Relaxed structures: ZrAgGa2

In ZrAgGa2, every Zr atom was replaced by Sc, Ti, Hf or Ta. Each began in the structure of ZrAgGa2, and the atoms and the lattice relaxed within its symmetry.

ZrAgGa2 (P4/mmm), relaxed in optB86b-vdW (VASP):
{"group": "P4/mmm", "cell": {"a": 4.211, "c": 3.936}, "sites": [["Ag", "1c", 0.5, 0.5, 0], ["Ga", "2e", 0, 0.5, 0.5], ["Zr", "1a", 0, 0, 0]]}

ZrAgGa2 (P4/mmm), relaxed in OFR2 (VASP):
{"group": "P4/mmm", "cell": {"a": 4.185, "c": 3.911}, "sites": [["Ag", "1c", 0.5, 0.5, 0], ["Ga", "2e", 0, 0.5, 0.5], ["Zr", "1a", 0, 0, 0]]}

ZrAgGa2 (P4/mmm), relaxed in rSCAN (GPAW):
{"group": "P4/mmm", "cell": {"a": 4.209, "c": 3.932}, "sites": [["Ag", "1c", 0.5, 0.5, 0], ["Ga", "2e", 0, 0.5, 0.5], ["Zr", "1a", 0, 0, 0]]}

ScAgGa2 (P4/mmm), relaxed in PBEsol (our DFT code):
{"group": "P4/mmm", "cell": {"a": 4.12, "c": 4.02}, "sites": [["Ag", "1c", 0.5, 0.5, 0], ["Ga", "2e", 0, 0.5, 0.5], ["Sc", "1a", 0, 0, 0]]}

ScAgGa2 (P4/mmm), relaxed in optB86b-vdW (VASP):
{"group": "P4/mmm", "cell": {"a": 4.153, "c": 4.044}, "sites": [["Ag", "1c", 0.5, 0.5, 0], ["Ga", "2e", 0, 0.5, 0.5], ["Sc", "1a", 0, 0, 0]]}

ScAgGa2 (P4/mmm), relaxed in OFR2 (VASP):
{"group": "P4/mmm", "cell": {"a": 4.125, "c": 4.02}, "sites": [["Ag", "1c", 0.5, 0.5, 0], ["Ga", "2e", 0, 0.5, 0.5], ["Sc", "1a", 0, 0, 0]]}

ScAgGa2 (P4/mmm), relaxed in rSCAN (GPAW):
{"group": "P4/mmm", "cell": {"a": 4.154, "c": 4.048}, "sites": [["Ag", "1c", 0.5, 0.5, 0], ["Ga", "2e", 0, 0.5, 0.5], ["Sc", "1a", 0, 0, 0]]}

ScAgGa2 (P4/mmm), relaxed in HSE06 (our DFT code):
{"group": "P4/mmm", "cell": {"a": 4.171, "c": 4.093}, "sites": [["Ag", "1c", 0.5, 0.5, 0], ["Ga", "2e", 0, 0.5, 0.5], ["Sc", "1a", 0, 0, 0]]}

TiAgGa2 (P4/mmm), relaxed in r2SCAN (our DFT code):
{"group": "P4/mmm", "cell": {"a": 4.085, "c": 3.807}, "sites": [["Ag", "1c", 0.5, 0.5, 0], ["Ga", "2e", 0, 0.5, 0.5], ["Ti", "1a", 0, 0, 0]]}

TiAgGa2 (P4/mmm), relaxed in optB86b-vdW (VASP):
{"group": "P4/mmm", "cell": {"a": 4.088, "c": 3.802}, "sites": [["Ag", "1c", 0.5, 0.5, 0], ["Ga", "2e", 0, 0.5, 0.5], ["Ti", "1a", 0, 0, 0]]}

TiAgGa2 (P4/mmm), relaxed in OFR2 (VASP):
{"group": "P4/mmm", "cell": {"a": 4.06, "c": 3.78}, "sites": [["Ag", "1c", 0.5, 0.5, 0], ["Ga", "2e", 0, 0.5, 0.5], ["Ti", "1a", 0, 0, 0]]}

TiAgGa2 (P4/mmm), relaxed in rSCAN (GPAW):
{"group": "P4/mmm", "cell": {"a": 4.085, "c": 3.795}, "sites": [["Ag", "1c", 0.5, 0.5, 0], ["Ga", "2e", 0, 0.5, 0.5], ["Ti", "1a", 0, 0, 0]]}

TiAgGa2 (P4/mmm), relaxed in HSE06 (our DFT code):
{"group": "P4/mmm", "cell": {"a": 4.084, "c": 3.836}, "sites": [["Ag", "1c", 0.5, 0.5, 0], ["Ga", "2e", 0, 0.5, 0.5], ["Ti", "1a", 0, 0, 0]]}

HfAgGa2 (P4/mmm), relaxed in optB86b-vdW (VASP):
{"group": "P4/mmm", "cell": {"a": 4.179, "c": 3.921}, "sites": [["Ag", "1c", 0.5, 0.5, 0], ["Ga", "2e", 0, 0.5, 0.5], ["Hf", "1a", 0, 0, 0]]}

HfAgGa2 (P4/mmm), relaxed in OFR2 (VASP):
{"group": "P4/mmm", "cell": {"a": 4.152, "c": 3.889}, "sites": [["Ag", "1c", 0.5, 0.5, 0], ["Ga", "2e", 0, 0.5, 0.5], ["Hf", "1a", 0, 0, 0]]}

HfAgGa2 (P4/mmm), relaxed in rSCAN (GPAW):
{"group": "P4/mmm", "cell": {"a": 4.181, "c": 3.922}, "sites": [["Ag", "1c", 0.5, 0.5, 0], ["Ga", "2e", 0, 0.5, 0.5], ["Hf", "1a", 0, 0, 0]]}

TaAgGa2 (P4/mmm), relaxed in optB86b-vdW (VASP):
{"group": "P4/mmm", "cell": {"a": 4.132, "c": 3.774}, "sites": [["Ag", "1c", 0.5, 0.5, 0], ["Ga", "2e", 0, 0.5, 0.5], ["Ta", "1a", 0, 0, 0]]}

TaAgGa2 (P4/mmm), relaxed in OFR2 (VASP):
{"group": "P4/mmm", "cell": {"a": 4.101, "c": 3.752}, "sites": [["Ag", "1c", 0.5, 0.5, 0], ["Ga", "2e", 0, 0.5, 0.5], ["Ta", "1a", 0, 0, 0]]}

TaAgGa2 (P4/mmm), relaxed in rSCAN (GPAW):
{"group": "P4/mmm", "cell": {"a": 4.127, "c": 3.772}, "sites": [["Ag", "1c", 0.5, 0.5, 0], ["Ga", "2e", 0, 0.5, 0.5], ["Ta", "1a", 0, 0, 0]]}

TiAgGa2 (P4/mmm), held on the lattice of ZrAgGa2, relaxed in r2SCAN (our DFT code):
{"group": "P4/mmm", "cell": {"a": 4.213, "c": 3.946}, "sites": [["Ag", "1c", 0.5, 0.5, 0], ["Ga", "2e", 0, 0.5, 0.5], ["Ti", "1a", 0, 0, 0]]}

TiAgGa2 (P4/mmm), held on the lattice of ZrAgGa2, relaxed in PBEsol (our DFT code):
{"group": "P4/mmm", "cell": {"a": 4.18, "c": 3.912}, "sites": [["Ag", "1c", 0.5, 0.5, 0], ["Ga", "2e", 0, 0.5, 0.5], ["Ti", "1a", 0, 0, 0]]}

TiAgGa2 (P4/mmm), held on the lattice of ZrAgGa2, relaxed in optB86b-vdW (VASP):
{"group": "P4/mmm", "cell": {"a": 4.211, "c": 3.936}, "sites": [["Ag", "1c", 0.5, 0.5, 0], ["Ga", "2e", 0, 0.5, 0.5], ["Ti", "1a", 0, 0, 0]]}

TiAgGa2 (P4/mmm), held on the lattice of ZrAgGa2, relaxed in OFR2 (VASP):
{"group": "P4/mmm", "cell": {"a": 4.185, "c": 3.911}, "sites": [["Ag", "1c", 0.5, 0.5, 0], ["Ga", "2e", 0, 0.5, 0.5], ["Ti", "1a", 0, 0, 0]]}

TiAgGa2 (P4/mmm), held on the lattice of ZrAgGa2, relaxed in rSCAN (GPAW):
{"group": "P4/mmm", "cell": {"a": 4.209, "c": 3.932}, "sites": [["Ag", "1c", 0.5, 0.5, 0], ["Ga", "2e", 0, 0.5, 0.5], ["Ti", "1a", 0, 0, 0]]}

TiAgGa2 (P4/mmm), held on the lattice of ZrAgGa2, relaxed in HSE06 (our DFT code):
{"group": "P4/mmm", "cell": {"a": 4.212, "c": 3.976}, "sites": [["Ag", "1c", 0.5, 0.5, 0], ["Ga", "2e", 0, 0.5, 0.5], ["Ti", "1a", 0, 0, 0]]}
